Relaxed structures: amorphous Hf67Sr33 oxide

A learned potential made each cell by melting and quenching, and DFT then relaxed it at 0 K.

A cell of the glass, with its volume free (Hf25O63Sr13), relaxed in r2SCAN+rVV10:
101
Lattice="11.3605 0 0 0 11.3605 0 0 0 11.3605" pbc="T T T"
O 6.968 10.679 0.189
O 8.543 6.103 0.301
O 5.025 1.676 0.43
O 5.041 6.042 0.449
O 11.311 3.163 0.551
Hf 10.173 10.459 0.562
Hf 3.116 6.266 0.716
Sr 6.148 8.252 0.661
Sr 2.135 10.13 0.809
Sr 6.202 3.855 0.984
O 8.895 8.647 0.987
O 0.339 0.664 1.317
O 4.513 9.888 1.35
Hf 5.761 0.06 1.475
O 11.034 6.148 1.6
Sr 2.663 2.15 1.703
O 2.327 4.595 1.653
O 11.339 9.469 1.776
Hf 10.194 1.957 1.858
Hf 9.093 6.226 2.207
O 9.22 11.292 2.268
Hf 0.456 4.422 2.377
O 3.107 7.22 2.456
O 6.807 1.607 2.597
O 9.72 4.119 2.591
O 4.8 3.58 2.767
O 7.288 7.569 2.927
Hf 8.518 9.208 2.895
O 4.143 0.635 3.038
O 0.51 2.5 3.057
Sr 0.835 7.748 3.174
O 6.784 10.343 3.171
O 7.794 5.17 3.492
O 9.758 7.766 3.678
Sr 4.281 9.088 3.722
Hf 5.144 2.042 3.891
O 9.322 1.961 3.888
Sr 3.431 5.171 3.885
Hf 7.882 0.576 4.026
Sr 0.068 0.143 4.072
O 0.881 5.255 4.1
O 1.841 9.77 4.205
O 9.127 10.298 4.631
Hf 8.977 3.869 4.71
O 5.064 6.764 4.753
Hf 6.971 6.481 4.866
O 3.79 2.724 5.243
O 6.583 1.464 5.255
O 2.542 6.364 5.729
Hf 9.946 8.752 5.73
O 10.044 5.187 5.802
O 0.334 7.762 5.783
O 8.078 7.89 5.763
O 7.36 4.651 5.854
O 0.45 1.56 5.995
Hf 0.696 5.715 6.105
O 3.735 8.844 6.201
Hf 1.817 9.533 6.154
Hf 2.371 1.916 6.374
O 11.218 10.262 6.429
O 9.142 2.834 6.515
O 2.695 11.325 6.605
Hf 4.151 6.898 6.736
O 1.28 3.776 6.851
O 6.196 6.816 7.139
Sr 5.623 2.899 7.185
Hf 10.889 2.535 7.526
O 4.028 4.993 7.598
Hf 8.488 4.734 7.711
O 9.482 8.912 7.691
Hf 7.498 8.23 7.793
O 6.704 9.965 7.774
O 3.188 2.355 8.117
O 1.148 5.971 8.111
Sr 4.4 10.171 8.157
O 1.415 9.231 8.296
O 10.681 0.822 8.633
O 8.78 6.494 8.638
O 3.69 7.578 8.614
Hf 10.935 10.103 8.619
O 9.93 3.887 8.71
O 7.022 4.02 8.748
Hf 2.441 4.319 8.687
O 5.402 0.978 8.913
O 0.876 2.963 9.293
Sr 5.571 5.815 9.434
Hf 1.737 7.505 9.399
Sr 7.677 0.228 9.504
O 7.108 8.002 9.812
Hf 4.058 1.867 10.024
O 11.073 7.631 9.995
O 4.042 3.817 10.108
O 9.391 9.788 10.057
O 2.089 5.59 10.34
Sr 10.967 5.066 10.433
Hf 9.074 7.717 10.386
O 0.353 10.695 10.461
Hf 0.314 1.466 10.566
O 2.373 1.097 10.835
O 2.523 8.005 11.167
O 9.674 1.177 11.3

A cell of the glass, with its volume free (Hf25O62Sr12), relaxed in r2SCAN+rVV10:
99
Lattice="11.141 0 0 0 11.141 0 0 0 11.141" pbc="T T T"
O 3.927 2.717 0.007
O 3.778 9.071 0.057
Sr 6.244 9.344 0.137
Hf 10.995 2.134 0.297
Sr 1.552 7.377 0.348
Sr 3.267 0.322 0.35
Hf 3.395 4.503 0.84
O 8.831 9.517 0.753
Hf 9.058 7.504 0.913
O 9.727 0.664 1.001
O 6.51 3.611 1.075
O 4.781 6.002 1.103
O 7.332 6.336 1.618
Hf 8.349 4.475 1.685
O 1.732 5.325 1.693
O 1.252 2.555 1.821
O 11.002 8.233 1.878
O 9.894 3.182 1.965
O 9.908 5.8 2.187
Hf 10.152 10.083 2.251
O 0.935 10.821 2.279
O 6.116 8.841 2.433
O 3.773 3.679 2.599
O 3.56 0.639 2.722
Hf 0.38 4.268 2.671
Hf 5.453 6.95 2.927
O 8.761 8.161 3.021
Hf 5.687 3.42 3.074
Hf 1.698 1.228 3.327
O 6.332 1.505 3.383
O 7.683 3.977 3.478
Hf 10.303 7.172 3.831
O 3.749 7.375 3.819
O 8.882 10.649 3.77
O 5.499 5.232 3.948
Sr 2.275 9.246 3.873
Sr 8.687 1.923 4.068
Hf 7.258 9.264 4.061
O 0.227 5.438 4.269
Hf 4.744 0.78 4.386
O 1.268 3.041 4.396
O 11.024 8.988 4.404
O 11.125 0.727 4.591
O 6.627 7.475 4.653
Sr 3.093 4.926 4.812
O 4.732 2.872 4.917
O 5.609 10.169 4.88
O 2.699 0.386 5
Sr 7.451 5.245 5.541
O 9.475 6.638 5.603
O 9.825 3.423 5.707
Hf 10.053 10.313 5.66
O 8.225 9.571 6.047
Hf 0.365 2.161 6.068
Sr 4.762 7.977 6.093
O 1.413 6.263 6.203
Hf 10.808 5.231 6.412
O 2.461 9.213 6.399
O 4.748 0.969 6.479
O 7.224 2.597 6.669
O 9.81 0.975 6.829
Hf 5.159 3.038 6.92
O 5.614 5.185 7.041
Hf 3.164 11.006 7.06
O 10.858 9.241 7.18
O 1.54 1.099 7.336
O 3.418 4.039 7.35
Hf 1.263 7.812 7.426
Sr 6.732 11.106 7.427
O 0.409 3.625 7.515
Hf 8.887 2.638 7.812
O 3.281 7.172 7.878
O 4.891 9.628 7.876
O 9.059 4.629 8.004
O 10.847 6.489 8.111
Sr 8.825 8.11 8.124
Hf 4.233 5.544 8.562
O 4.868 2.098 8.694
O 2.877 10.701 9.03
Sr 0.334 10.823 9.007
Sr 2.199 2.883 9.082
O 8.351 10.292 9.177
O 7.546 2.057 9.275
O 1.576 8.439 9.321
Hf 3.637 8.783 9.26
O 9.907 1.703 9.648
O 5.725 4.514 9.72
Hf 10.138 5.245 9.683
O 5.183 7.148 9.662
O 2.905 5.169 10.08
Hf 5.81 2.538 10.385
O 7.726 7.502 10.432
Hf 8.387 0.531 10.515
O 1.266 1.143 10.621
O 0.163 3.961 10.584
O 10.418 6.934 10.684
O 8.452 4.935 10.793
Hf 6.425 5.998 10.854
O 6.426 0.656 11.111

A cell of the glass, with its volume free (Hf25O63Sr13), relaxed in r2SCAN+rVV10:
101
Lattice="11.3581 0 0 0 11.3581 0 0 0 11.3581" pbc="T T T"
O 1.35 10.644 0.085
O 9.168 11.03 0.091
O 10.571 8.292 0.231
O 2.539 1.781 0.277
O 4.014 9.33 0.267
Hf 3.253 11.302 0.264
Sr 9.291 3.987 0.57
O 5.809 5.674 0.681
O 8.644 6.249 0.793
Sr 3.837 3.828 0.887
Sr 0.079 0.981 1.214
O 6.453 8.853 1.421
O 5.16 0.052 1.479
Hf 7.013 7.002 1.739
Hf 10.356 7.105 1.853
Hf 4.583 9.489 2.188
O 10.645 5.169 2.263
Sr 8.584 10.229 2.299
O 2.985 10.923 2.357
O 5.688 2.591 2.539
O 8.62 3.177 2.607
O 2.842 5.435 2.577
O 8.755 7.845 2.768
O 3.042 2.608 2.917
Hf 4.329 1.104 3.134
O 0.139 2.467 3.086
O 0.494 7.685 3.089
O 10.659 11.115 3.349
O 3.272 8.319 3.397
O 6.048 7.005 3.542
Hf 10.203 3.878 3.722
Hf 7.244 2.371 3.797
Sr 4.767 4.657 3.838
Hf 2.103 6.677 3.804
O 7.988 0.484 3.987
O 5.32 9.916 4.045
Sr 1.405 10.08 4.081
Hf 1.681 2.554 4.406
O 2.893 0.807 4.726
O 5.5 1.396 4.844
O 6.788 3.992 4.902
O 0.63 4.372 4.873
Hf 9.813 0.531 4.992
O 9.46 5.274 5.029
Hf 4.74 8.14 4.99
O 9.115 2.537 5.112
Sr 8.249 7.382 5.062
O 3.79 6.394 5.185
O 9.12 9.833 5.479
O 0.412 1.218 5.593
O 3.183 3.327 5.598
O 1.318 6.914 5.816
Sr 6.819 10.732 5.847
O 6.258 8.329 6.246
Hf 4.031 1.59 6.272
Hf 11.118 5.608 6.309
Hf 8.029 4.19 6.454
O 3.469 9.121 6.462
O 10.161 7.385 6.615
O 0.572 9.807 6.571
O 9.806 0.245 7.138
O 7.539 6.016 7.087
Hf 9.963 9.296 7.232
O 9.876 4.204 7.27
Sr 3.67 5.037 7.284
Hf 1.775 8.227 7.321
O 5.293 0.327 7.382
Hf 0.554 0.4 7.436
O 2.61 0.596 7.484
O 7.237 2.813 7.636
O 4.415 2.76 7.903
O 0.789 4.88 7.997
Hf 6.628 7.553 8.132
Hf 3.944 10.371 8.237
O 8.307 8.794 8.282
O 2.749 6.895 8.411
O 0.352 2.047 8.553
O 5.464 5.864 8.74
Hf 6.019 1.886 8.844
O 0.227 7.805 8.761
O 5.233 8.953 8.812
O 2.225 9.607 8.942
Hf 10.527 3.67 9.023
O 10.856 10.427 9.062
O 7.432 0.486 9.329
Sr 2.573 2.464 9.387
Hf 9.369 0.414 9.7
O 8.493 4.606 9.685
Hf 1.4 5.96 9.707
Sr 9.398 6.978 9.838
O 4.359 0.278 9.867
O 7.03 7.255 10.147
O 2.854 4.765 10.202
Hf 6.613 5.112 10.178
O 5.843 3.231 10.328
O 9.926 2.194 10.385
O 11.097 4.987 10.424
Hf 0.699 9.08 10.413
Sr 4.142 7.281 10.473
Sr 6.46 10.062 10.668
O 1.745 7.465 10.991
